Relaxed structures from a DFT study of CCHCH2O adsorbed on Co(0001)

They can include metastable forms and reference structures, such as a clean host or a free molecule. Learned potentials proposed many of the starting structures, and made any amorphous part.

A slab (C3Co64H3O, net moment 103.1 μB), relaxed in rev-vdW-DF2 with the first 32 atoms held:
71
Lattice="9.913 0 0 -4.9565 8.5849 0 0 0 22.5" pbc="T T F"
Co 0 1.431 6
Co 2.478 1.431 6
Co 4.957 1.431 6
Co 7.435 1.431 6
Co -1.239 3.577 6
Co 1.239 3.577 6
Co 3.717 3.577 6
Co 6.196 3.577 6
Co -2.478 5.723 6
Co 0 5.723 6
Co 2.478 5.723 6
Co 4.957 5.723 6
Co -3.717 7.87 6
Co -1.239 7.87 6
Co 1.239 7.87 6
Co 3.717 7.87 6
Co 1.239 0.715 8.001
Co 3.717 0.715 8.001
Co 6.196 0.715 8.001
Co 8.674 0.715 8.001
Co 0 2.862 8.001
Co 2.478 2.862 8.001
Co 4.957 2.862 8.001
Co 7.435 2.862 8.001
Co -1.239 5.008 8.001
Co 1.239 5.008 8.001
Co 3.717 5.008 8.001
Co 6.196 5.008 8.001
Co -2.478 7.154 8.001
Co 0 7.154 8.001
Co 2.478 7.154 8.001
Co 4.957 7.154 8.001
Co -0.004 1.42 10.041
Co 2.488 1.435 10.029
Co 4.961 1.434 10.045
Co 7.435 1.422 10.034
Co -1.233 3.572 10.032
Co 1.24 3.577 10.031
Co 3.726 3.583 10.045
Co -2.482 5.717 10.046
Co 0.007 5.724 10.031
Co 2.494 5.724 10.045
Co -3.696 7.874 10.001
Co -1.227 7.866 10.034
Co 1.245 7.875 10.028
Co 3.718 7.867 10.031
Co 6.202 3.587 10.06
Co 4.965 5.72 10.068
Co 1.264 0.734 11.954
Co 3.715 0.703 11.975
Co 6.186 0.711 11.98
Co 4.962 2.822 11.988
Co 7.456 2.842 11.967
Co -0.003 2.85 11.976
Co 2.46 2.856 11.964
Co -1.238 5 11.971
Co 1.238 5.007 11.969
Co 3.677 4.959 12.041
Co 0.013 7.142 11.977
Co 2.445 7.136 12.033
Co -2.449 7.155 11.966
Co 5.054 7.198 11.958
Co 8.663 0.732 12.057
Co 6.219 4.986 12.085
C 3.733 7.795 13.199
O 4.893 4.903 13.542
C 4.707 7.302 14.074
C 4.734 5.877 14.597
H -4.586 8.018 14.628
H 3.794 5.634 15.124
H 5.577 5.753 15.295

A slab (C3Co64H3O, net moment 103.2 μB), relaxed in rev-vdW-DF2 with the first 32 atoms held:
71
Lattice="9.913 0 0 -4.9565 8.5849 0 0 0 22.5" pbc="T T F"
Co 0 1.431 6
Co 2.478 1.431 6
Co 4.957 1.431 6
Co 7.435 1.431 6
Co -1.239 3.577 6
Co 1.239 3.577 6
Co 3.717 3.577 6
Co 6.196 3.577 6
Co -2.478 5.723 6
Co 0 5.723 6
Co 2.478 5.723 6
Co 4.957 5.723 6
Co -3.717 7.87 6
Co -1.239 7.87 6
Co 1.239 7.87 6
Co 3.717 7.87 6
Co 1.239 0.715 8.001
Co 3.717 0.715 8.001
Co 6.196 0.715 8.001
Co 8.674 0.715 8.001
Co 0 2.862 8.001
Co 2.478 2.862 8.001
Co 4.957 2.862 8.001
Co 7.435 2.862 8.001
Co -1.239 5.008 8.001
Co 1.239 5.008 8.001
Co 3.717 5.008 8.001
Co 6.196 5.008 8.001
Co -2.478 7.154 8.001
Co 0 7.154 8.001
Co 2.478 7.154 8.001
Co 4.957 7.154 8.001
Co 0.008 1.431 10.031
Co 4.95 1.418 10.05
Co 7.445 1.432 10.032
Co -1.232 3.583 10.047
Co 1.246 3.57 10.033
Co 3.726 3.575 10.03
Co 6.206 3.571 10.021
Co 2.482 5.72 10.028
Co 4.961 5.729 10.022
Co -3.713 7.861 10.036
Co 1.248 7.871 10.026
Co 3.724 7.871 10.035
Co 2.493 1.416 10.053
Co -2.47 5.721 10.062
Co -0.004 5.718 10.053
Co -1.235 7.864 10.051
Co 1.213 0.731 11.97
Co 6.236 0.736 11.962
Co 8.687 0.713 11.975
Co 7.435 2.849 11.972
Co 0.016 2.859 11.977
Co 2.49 2.857 11.972
Co 4.96 2.862 11.966
Co 1.264 4.994 11.973
Co 3.719 5.006 11.97
Co 6.13 4.955 12.009
Co 0.085 7.141 11.985
Co 2.492 7.146 11.966
Co 4.945 7.156 11.972
Co 3.724 0.75 12.062
Co -1.182 4.969 12.073
Co -2.521 7.175 12.075
C -2.611 5.627 13.206
O -1.136 7.775 13.395
C -1.671 5.616 14.223
C -1.115 6.966 14.594
H -1.583 4.79 14.937
H -0.086 6.921 14.986
H -1.762 7.461 15.343

A slab (C3Co64H3O, net moment 103.3 μB), relaxed in rev-vdW-DF2 with the first 32 atoms held:
71
Lattice="9.913 0 0 -4.9565 8.5849 0 0 0 22.5" pbc="T T F"
Co 0 1.431 6
Co 2.478 1.431 6
Co 4.957 1.431 6
Co 7.435 1.431 6
Co -1.239 3.577 6
Co 1.239 3.577 6
Co 3.717 3.577 6
Co 6.196 3.577 6
Co -2.478 5.723 6
Co 0 5.723 6
Co 2.478 5.723 6
Co 4.957 5.723 6
Co -3.717 7.87 6
Co -1.239 7.87 6
Co 1.239 7.87 6
Co 3.717 7.87 6
Co 1.239 0.715 8.001
Co 3.717 0.715 8.001
Co 6.196 0.715 8.001
Co 8.674 0.715 8.001
Co 0 2.862 8.001
Co 2.478 2.862 8.001
Co 4.957 2.862 8.001
Co 7.435 2.862 8.001
Co -1.239 5.008 8.001
Co 1.239 5.008 8.001
Co 3.717 5.008 8.001
Co 6.196 5.008 8.001
Co -2.478 7.154 8.001
Co 0 7.154 8.001
Co 2.478 7.154 8.001
Co 4.957 7.154 8.001
Co 0.005 1.437 10.046
Co 2.48 1.423 10.026
Co 4.961 1.428 10.031
Co 7.44 1.425 10.032
Co 3.725 3.581 10.023
Co 6.204 3.573 10.029
Co -2.476 5.726 10.026
Co 2.486 5.713 10.034
Co 4.962 5.725 10.035
Co -3.716 7.87 10.033
Co 3.722 7.87 10.03
Co -1.224 3.575 10.051
Co 1.243 3.574 10.063
Co 0.011 5.718 10.052
Co -1.222 7.858 10.05
Co 1.236 7.854 10.051
Co 1.246 0.702 11.976
Co 3.724 0.716 11.967
Co 6.194 0.709 11.971
Co 8.664 0.712 11.974
Co 2.549 2.812 12.011
Co 4.963 2.858 11.971
Co 7.417 2.851 11.974
Co -1.315 4.997 11.98
Co 3.738 5.01 11.972
Co 6.19 5.001 11.966
Co -2.512 7.176 11.963
Co 2.511 7.166 11.966
Co 4.951 7.152 11.975
Co -0.055 2.819 12.067
Co 1.298 5.02 12.082
Co -0.001 7.187 12.063
C 1.361 3.463 13.212
O -0.093 5.627 13.391
C 0.416 3.464 14.223
C -0.122 4.821 14.593
H 0.307 2.637 14.934
H -1.15 4.794 14.989
H 0.534 5.309 15.339

A slab (C3Co64H3O, net moment 103.3 μB), relaxed in rev-vdW-DF2 with the first 32 atoms held:
71
Lattice="9.913 0 0 -4.9565 8.5849 0 0 0 22.5" pbc="T T F"
Co 0 1.431 6
Co 2.478 1.431 6
Co 4.957 1.431 6
Co 7.435 1.431 6
Co -1.239 3.577 6
Co 1.239 3.577 6
Co 3.717 3.577 6
Co 6.196 3.577 6
Co -2.478 5.723 6
Co 0 5.723 6
Co 2.478 5.723 6
Co 4.957 5.723 6
Co -3.717 7.87 6
Co -1.239 7.87 6
Co 1.239 7.87 6
Co 3.717 7.87 6
Co 1.239 0.715 8.001
Co 3.717 0.715 8.001
Co 6.196 0.715 8.001
Co 8.674 0.715 8.001
Co 0 2.862 8.001
Co 2.478 2.862 8.001
Co 4.957 2.862 8.001
Co 7.435 2.862 8.001
Co -1.239 5.008 8.001
Co 1.239 5.008 8.001
Co 3.717 5.008 8.001
Co 6.196 5.008 8.001
Co -2.478 7.154 8.001
Co 0 7.154 8.001
Co 2.478 7.154 8.001
Co 4.957 7.154 8.001
Co 0 1.425 10.036
Co 2.483 1.42 10.05
Co 4.943 1.423 10.029
Co 7.453 1.425 10.034
Co -1.232 3.576 10.027
Co 1.238 3.566 10.035
Co 3.716 3.574 10.035
Co 6.197 3.572 10.022
Co -2.472 5.727 10.044
Co 0.008 5.723 10.022
Co 2.478 5.715 10.01
Co 4.958 5.716 10.03
Co -3.707 7.865 10.041
Co 3.722 7.869 10.044
Co -1.233 7.871 10.062
Co 1.24 7.861 10.059
Co 1.207 0.72 11.975
Co 6.188 0.834 11.97
Co -0.006 2.847 11.976
Co 2.474 2.858 11.976
Co 4.944 2.897 11.967
Co 7.448 2.897 11.961
Co -1.231 4.99 11.96
Co 1.247 5.013 11.96
Co 3.709 5.016 11.975
Co 6.195 5.005 11.969
Co -2.497 7.143 12.008
Co 0.012 7.11 12.029
Co 2.509 7.129 12.038
Co 4.969 7.142 11.969
Co 3.719 0.741 12.055
Co 8.661 0.68 12.087
C 2.346 8.522 13.246
O -0.763 8.083 13.522
C 6.37 0.529 14.097
C 0.146 8.428 14.591
H 6.665 1.42 14.665
H 0.395 7.493 15.124
H 4.567 0.515 15.281

A slab (C3Co64H3O, net moment 103.1 μB), relaxed in rev-vdW-DF2 with the first 32 atoms held:
71
Lattice="9.913 0 0 -4.9565 8.5849 0 0 0 22.5" pbc="T T F"
Co 0 1.431 6
Co 2.478 1.431 6
Co 4.957 1.431 6
Co 7.435 1.431 6
Co -1.239 3.577 6
Co 1.239 3.577 6
Co 3.717 3.577 6
Co 6.196 3.577 6
Co -2.478 5.723 6
Co 0 5.723 6
Co 2.478 5.723 6
Co 4.957 5.723 6
Co -3.717 7.87 6
Co -1.239 7.87 6
Co 1.239 7.87 6
Co 3.717 7.87 6
Co 1.239 0.715 8.001
Co 3.717 0.715 8.001
Co 6.196 0.715 8.001
Co 8.674 0.715 8.001
Co 0 2.862 8.001
Co 2.478 2.862 8.001
Co 4.957 2.862 8.001
Co 7.435 2.862 8.001
Co -1.239 5.008 8.001
Co 1.239 5.008 8.001
Co 3.717 5.008 8.001
Co 6.196 5.008 8.001
Co -2.478 7.154 8.001
Co 0 7.154 8.001
Co 2.478 7.154 8.001
Co 4.957 7.154 8.001
Co 0.012 1.425 10.017
Co 2.487 1.428 10.032
Co 4.972 1.421 10.05
Co 7.434 1.425 10.044
Co -1.231 3.572 10.026
Co 1.248 3.572 10.024
Co 3.723 3.56 10.001
Co 6.193 3.576 10.025
Co -2.472 5.72 10.036
Co 0.007 5.72 10.023
Co 2.488 5.723 10.039
Co -3.718 7.865 10.036
Co -1.236 7.869 10.032
Co 4.957 5.728 10.056
Co 1.247 7.873 10.05
Co 3.726 7.862 10.076
Co 1.254 0.728 11.964
Co 3.723 0.713 11.976
Co 8.692 0.78 11.982
Co 0.004 2.867 11.958
Co 2.48 2.866 11.965
Co 4.958 2.869 11.963
Co 7.431 2.906 11.953
Co -1.23 5.008 11.968
Co 1.229 5.005 11.967
Co 3.723 4.956 12.014
Co 6.211 5.004 11.982
Co -0.023 7.136 11.963
Co -2.468 7.152 11.972
Co 6.185 0.723 12.06
Co 2.458 7.106 12.11
Co 5.026 7.184 12.084
C 3.787 6.262 13.256
O 7.581 0.029 13.424
C 4.249 7.091 14.26
C 3.345 8.24 14.621
H 8.846 0.532 15.008
H 5.027 6.786 14.969
H 2.6 7.922 15.375
